Relaxed structures from a DFT study of CH3OH adsorbed on Rh(111) precovered with 1.9 acac per nm²

They can include metastable forms and reference structures, such as a clean host or a free molecule. Learned potentials proposed many of the starting structures, and made any amorphous part.

A slab (C16H25O7Rh100), relaxed in rev-vdW-DF2 with the first 50 atoms held:
148
Lattice="13.4753 0 0 -6.7377 11.67 0 0 0 25" pbc="T T F"
Rh 0 1.556 6
Rh 2.695 1.556 6
Rh 5.39 1.556 6
Rh 8.085 1.556 6
Rh 10.78 1.556 6
Rh -1.347 3.89 6
Rh 1.348 3.89 6
Rh 4.043 3.89 6
Rh 6.738 3.89 6
Rh 9.433 3.89 6
Rh -2.695 6.224 6
Rh 0 6.224 6
Rh 2.695 6.224 6
Rh 5.39 6.224 6
Rh 8.085 6.224 6
Rh -4.043 8.558 6
Rh -1.347 8.558 6
Rh 1.348 8.558 6
Rh 4.043 8.558 6
Rh 6.738 8.558 6
Rh -5.39 10.892 6
Rh -2.695 10.892 6
Rh 0 10.892 6
Rh 2.695 10.892 6
Rh 5.39 10.892 6
Rh 1.348 0.778 8.2
Rh 4.043 0.778 8.2
Rh 6.738 0.778 8.2
Rh 9.433 0.778 8.2
Rh 12.128 0.778 8.2
Rh 0 3.112 8.2
Rh 2.695 3.112 8.2
Rh 5.39 3.112 8.2
Rh 8.085 3.112 8.2
Rh 10.78 3.112 8.2
Rh -1.347 5.446 8.2
Rh 1.348 5.446 8.2
Rh 4.043 5.446 8.2
Rh 6.738 5.446 8.2
Rh 9.433 5.446 8.2
Rh -2.695 7.78 8.2
Rh 0 7.78 8.2
Rh 2.695 7.78 8.2
Rh 5.39 7.78 8.2
Rh 8.085 7.78 8.2
Rh -4.043 10.114 8.2
Rh -1.347 10.114 8.2
Rh 1.348 10.114 8.2
Rh 4.043 10.114 8.2
Rh 6.738 10.114 8.2
Rh 4.032 2.331 10.342
Rh -2.695 4.666 10.344
Rh -1.339 7 10.35
Rh 6.734 7.01 10.344
Rh 0.008 9.332 10.347
Rh 8.093 0.001 10.366
Rh 1.318 2.328 10.425
Rh 6.748 2.334 10.38
Rh 9.42 2.334 10.352
Rh 12.127 2.328 10.351
Rh 0.02 4.655 10.367
Rh 2.686 4.672 10.37
Rh 5.398 4.664 10.368
Rh 8.074 4.698 10.414
Rh -4.037 7.01 10.354
Rh 1.353 7.001 10.357
Rh 4.019 7.002 10.388
Rh -5.377 9.332 10.359
Rh -2.667 9.335 10.41
Rh 5.396 9.347 10.42
Rh 2.681 9.354 10.421
Rh -6.716 11.659 10.38
Rh -4.041 11.66 10.364
Rh -1.357 11.661 10.374
Rh 4.044 11.666 10.362
Rh 2.711 1.569 12.506
Rh 5.374 1.563 12.501
Rh 8.098 1.578 12.539
Rh 10.777 1.603 12.546
Rh -1.359 3.904 12.511
Rh 4.056 3.875 12.495
Rh 9.454 3.919 12.507
Rh -2.696 6.205 12.502
Rh -0.017 6.196 12.543
Rh 5.359 6.204 12.506
Rh 4.025 8.561 12.526
Rh -0.007 10.916 12.495
Rh 5.436 10.862 12.549
Rh -0.026 1.523 12.595
Rh 1.328 3.873 12.605
Rh 6.725 3.897 12.609
Rh 8.07 6.252 12.597
Rh -4.006 8.534 12.557
Rh -1.314 8.538 12.593
Rh 6.682 8.51 12.552
Rh 1.345 8.615 12.555
Rh -2.671 10.896 12.593
Rh 2.685 6.218 12.705
Rh -5.348 10.87 12.66
Rh 2.695 10.934 12.733
O 12.425 0.417 14.28
O 7.597 7.731 14.286
O 0.131 8.197 14.28
C 11.166 0.966 14.501
C 0.365 6.845 14.498
C -4.798 8.576 14.507
O 8.261 1.395 14.611
O 1.639 4.158 14.619
C -5.229 10.003 14.638
O -3.013 10.945 14.62
C 1.827 6.566 14.651
C 3.395 11.566 14.687
O 6.734 3.585 14.82
C 2.363 5.245 14.821
C -4.304 11.082 14.836
C 8.741 0.182 14.855
H 7.17 2.694 14.91
H 2.402 7.382 15.11
H 7.245 10.145 15.069
H 2.484 1.548 15.176
H -1.499 2.831 15.228
H 4.22 4.203 15.203
H -1.612 6.362 15.225
H 3.765 10.648 15.165
H 0.087 10.92 15.209
H -3.629 6.978 15.341
H 8.512 4.57 15.367
C 11.202 2.099 15.507
H 6.995 5.507 15.508
C -0.563 6.221 15.517
C 2.024 0.641 15.605
H 0.935 0.767 15.632
H 10.228 2.603 15.561
C 3.631 5.04 15.612
H -0.355 5.147 15.611
H 4.255 5.945 15.627
C -3.846 8.035 15.551
H -2.91 8.609 15.567
C 1.102 10.943 15.642
C 7.448 4.519 15.656
H 1.485 9.917 15.696
H 11.451 1.691 16.505
H -0.403 6.709 16.498
H -4.325 8.102 16.547
H 2.409 0.537 16.636
H 3.353 4.777 16.648
H 7.351 4.207 16.708
H 1.011 11.354 16.664

A slab (C16H25O7Rh100), relaxed in rev-vdW-DF2 with the first 50 atoms held:
148
Lattice="13.4753 0 0 -6.7377 11.67 0 0 0 25" pbc="T T F"
Rh 0 1.556 6
Rh 2.695 1.556 6
Rh 5.39 1.556 6
Rh 8.085 1.556 6
Rh 10.78 1.556 6
Rh -1.347 3.89 6
Rh 1.348 3.89 6
Rh 4.043 3.89 6
Rh 6.738 3.89 6
Rh 9.433 3.89 6
Rh -2.695 6.224 6
Rh 0 6.224 6
Rh 2.695 6.224 6
Rh 5.39 6.224 6
Rh 8.085 6.224 6
Rh -4.043 8.558 6
Rh -1.347 8.558 6
Rh 1.348 8.558 6
Rh 4.043 8.558 6
Rh 6.738 8.558 6
Rh -5.39 10.892 6
Rh -2.695 10.892 6
Rh 0 10.892 6
Rh 2.695 10.892 6
Rh 5.39 10.892 6
Rh 1.348 0.778 8.2
Rh 4.043 0.778 8.2
Rh 6.738 0.778 8.2
Rh 9.433 0.778 8.2
Rh 12.128 0.778 8.2
Rh 0 3.112 8.2
Rh 2.695 3.112 8.2
Rh 5.39 3.112 8.2
Rh 8.085 3.112 8.2
Rh 10.78 3.112 8.2
Rh -1.347 5.446 8.2
Rh 1.348 5.446 8.2
Rh 4.043 5.446 8.2
Rh 6.738 5.446 8.2
Rh 9.433 5.446 8.2
Rh -2.695 7.78 8.2
Rh 0 7.78 8.2
Rh 2.695 7.78 8.2
Rh 5.39 7.78 8.2
Rh 8.085 7.78 8.2
Rh -4.043 10.114 8.2
Rh -1.347 10.114 8.2
Rh 1.348 10.114 8.2
Rh 4.043 10.114 8.2
Rh 6.738 10.114 8.2
Rh 2.687 4.66 10.347
Rh 10.775 4.668 10.344
Rh 6.735 7.005 10.338
Rh 2.699 0.001 10.366
Rh 1.314 2.328 10.415
Rh 4.035 2.349 10.38
Rh 6.746 2.329 10.382
Rh 9.42 2.332 10.355
Rh 12.123 2.331 10.352
Rh 5.385 4.647 10.391
Rh 0.003 4.67 10.354
Rh 8.07 4.694 10.418
Rh -4.036 7.009 10.352
Rh -1.329 7.001 10.359
Rh 1.351 7.002 10.353
Rh 4.027 7.01 10.369
Rh -5.38 9.337 10.355
Rh -2.687 9.35 10.365
Rh 0.025 9.325 10.375
Rh 2.679 9.352 10.425
Rh 5.398 9.35 10.416
Rh -6.717 11.661 10.38
Rh -1.355 11.664 10.383
Rh 1.356 11.666 10.368
Rh 4.044 11.665 10.365
Rh 5.38 1.546 12.505
Rh 2.703 1.567 12.513
Rh 8.099 1.563 12.538
Rh 10.777 1.593 12.547
Rh 1.309 3.844 12.543
Rh -1.361 3.908 12.514
Rh 9.455 3.916 12.508
Rh -2.679 6.208 12.508
Rh 5.397 6.222 12.487
Rh -1.353 8.547 12.505
Rh 6.693 8.514 12.544
Rh 4.04 8.568 12.519
Rh -0.006 10.878 12.509
Rh 5.441 10.863 12.549
Rh -0.023 1.53 12.607
Rh 4.045 3.893 12.613
Rh 6.743 3.888 12.608
Rh -0.025 6.237 12.604
Rh 2.744 6.202 12.573
Rh 8.087 6.25 12.596
Rh -4.009 8.54 12.551
Rh 1.34 8.533 12.635
Rh -2.671 10.883 12.592
Rh -5.345 10.872 12.669
Rh 2.688 10.917 12.735
O 12.421 0.408 14.285
O 7.596 7.71 14.279
C 1.676 5.56 14.38
C 11.159 0.95 14.503
H 1.286 4.52 14.546
C -4.797 8.555 14.498
O 8.268 1.384 14.603
O 3.81 4.482 14.577
C 3.124 5.621 14.646
C 0.672 6.623 14.633
O 1.059 7.905 14.589
C -5.227 9.982 14.64
O -3.01 10.922 14.623
C 3.39 11.546 14.686
O 6.725 3.546 14.776
C -4.299 11.057 14.845
C 8.737 0.167 14.856
H 7.209 2.685 14.902
H 7.248 10.122 15.074
H 2.541 1.505 15.244
H -1.521 2.816 15.235
H 4.753 6.901 15.237
H 3.758 10.628 15.165
H 0.071 10.949 15.229
H -3.55 6.975 15.273
C 11.185 2.079 15.513
H 8.351 4.679 15.484
H 6.746 5.471 15.493
H -1.23 7.043 15.546
H 3.126 7.592 15.549
C -3.836 8.007 15.53
C 2.036 0.605 15.636
H 0.949 0.755 15.634
H 10.209 2.58 15.565
H -0.795 5.307 15.551
C 3.721 6.671 15.551
H -2.937 8.635 15.589
C 1.092 10.941 15.65
C 7.275 4.528 15.674
C -0.404 6.329 15.654
H 1.448 9.905 15.694
H 11.433 1.671 16.511
H -4.332 7.998 16.519
H 3.763 6.261 16.576
H 2.385 0.464 16.675
H 7.109 4.196 16.711
H 0.025 6.444 16.667
H 1.023 11.351 16.675

A slab (C16H25O7Rh100), relaxed in rev-vdW-DF2 with the first 50 atoms held:
148
Lattice="13.4753 0 0 -6.7377 11.67 0 0 0 25" pbc="T T F"
Rh 0 1.556 6
Rh 2.695 1.556 6
Rh 5.39 1.556 6
Rh 8.085 1.556 6
Rh 10.78 1.556 6
Rh -1.347 3.89 6
Rh 1.348 3.89 6
Rh 4.043 3.89 6
Rh 6.738 3.89 6
Rh 9.433 3.89 6
Rh -2.695 6.224 6
Rh 0 6.224 6
Rh 2.695 6.224 6
Rh 5.39 6.224 6
Rh 8.085 6.224 6
Rh -4.043 8.558 6
Rh -1.347 8.558 6
Rh 1.348 8.558 6
Rh 4.043 8.558 6
Rh 6.738 8.558 6
Rh -5.39 10.892 6
Rh -2.695 10.892 6
Rh 0 10.892 6
Rh 2.695 10.892 6
Rh 5.39 10.892 6
Rh 1.348 0.778 8.2
Rh 4.043 0.778 8.2
Rh 6.738 0.778 8.2
Rh 9.433 0.778 8.2
Rh 12.128 0.778 8.2
Rh 0 3.112 8.2
Rh 2.695 3.112 8.2
Rh 5.39 3.112 8.2
Rh 8.085 3.112 8.2
Rh 10.78 3.112 8.2
Rh -1.347 5.446 8.2
Rh 1.348 5.446 8.2
Rh 4.043 5.446 8.2
Rh 6.738 5.446 8.2
Rh 9.433 5.446 8.2
Rh -2.695 7.78 8.2
Rh 0 7.78 8.2
Rh 2.695 7.78 8.2
Rh 5.39 7.78 8.2
Rh 8.085 7.78 8.2
Rh -4.043 10.114 8.2
Rh -1.347 10.114 8.2
Rh 1.348 10.114 8.2
Rh 4.043 10.114 8.2
Rh 6.738 10.114 8.2
Rh -0.002 0.008 10.341
Rh 2.692 0.019 10.373
Rh 10.773 0.006 10.367
Rh 4.037 2.331 10.369
Rh 6.745 2.328 10.351
Rh 9.431 2.339 10.358
Rh 12.101 2.329 10.381
Rh 1.343 2.358 10.383
Rh 5.426 4.649 10.384
Rh -0.01 4.671 10.374
Rh 2.697 4.676 10.379
Rh 8.087 4.692 10.381
Rh 10.755 4.682 10.417
Rh -4.044 7.012 10.357
Rh -1.336 6.987 10.375
Rh 1.35 6.996 10.373
Rh 4.046 6.996 10.354
Rh 6.748 7.007 10.362
Rh -2.699 9.336 10.352
Rh -0.026 9.31 10.394
Rh 2.688 9.342 10.384
Rh 5.399 9.334 10.372
Rh 8.073 9.335 10.359
Rh -1.342 11.665 10.352
Rh 1.359 11.65 10.368
Rh 5.384 1.544 12.512
Rh 8.056 1.527 12.54
Rh -0.009 1.554 12.506
Rh -1.369 3.862 12.508
Rh 1.378 3.9 12.548
Rh 4.09 3.879 12.505
Rh -2.647 6.222 12.547
Rh 5.399 6.22 12.493
Rh -4.051 8.612 12.537
Rh 1.345 8.565 12.535
Rh 4.055 8.565 12.501
Rh -5.386 10.916 12.506
Rh -2.685 10.914 12.512
Rh -0.022 10.884 12.527
Rh 5.41 10.91 12.497
Rh 2.693 1.557 12.613
Rh 6.761 3.882 12.616
Rh 9.425 3.953 12.552
Rh 2.76 6.232 12.558
Rh -1.364 8.551 12.601
Rh 6.735 8.598 12.585
Rh 2.677 10.881 12.589
Rh 10.767 1.546 12.714
Rh 0.035 6.198 12.704
Rh 8.082 6.286 12.668
O 8.224 3.539 14.282
O -2.453 7.435 14.298
C 8.427 2.175 14.49
C -3.724 7.955 14.5
O 1.285 4.27 14.618
O 2.855 6.671 14.62
C 8.735 6.864 14.649
O 6.801 8.293 14.626
O 2.937 11.148 14.611
C 9.884 1.878 14.66
C 10.41 0.554 14.824
O 2.37 1.782 14.825
C 0.29 5.128 14.775
C 0.468 6.568 14.799
H 1.852 2.631 14.887
C 7.341 7.125 14.868
H -1.226 3.615 14.951
C 1.761 7.196 15.017
H 10.444 2.684 15.148
H 9.118 5.934 15.094
H 6.436 1.842 15.243
H -0.382 7.118 15.212
H -2.98 9.841 15.236
H 5.493 11.128 15.213
H 5.462 6.154 15.288
H 4.134 2.766 15.413
C -0.942 4.565 15.441
H -1.787 5.264 15.426
H 7.579 0.494 15.55
C 7.472 1.587 15.507
C -3.741 9.091 15.502
H -4.728 9.57 15.532
C 11.675 0.321 15.617
H 4.103 0.977 15.568
H 12.332 1.201 15.625
H 6.915 5.143 15.642
H 2.658 9.051 15.646
C 3.516 1.896 15.69
C 6.499 6.159 15.661
C 1.844 8.377 15.943
H 0.897 8.933 15.973
H 7.696 2.01 16.506
H -0.681 4.327 16.489
H -3.504 8.691 16.507
H 11.391 0.074 16.656
H 3.177 1.989 16.734
H 6.468 6.518 16.706
H 2.057 8 16.961
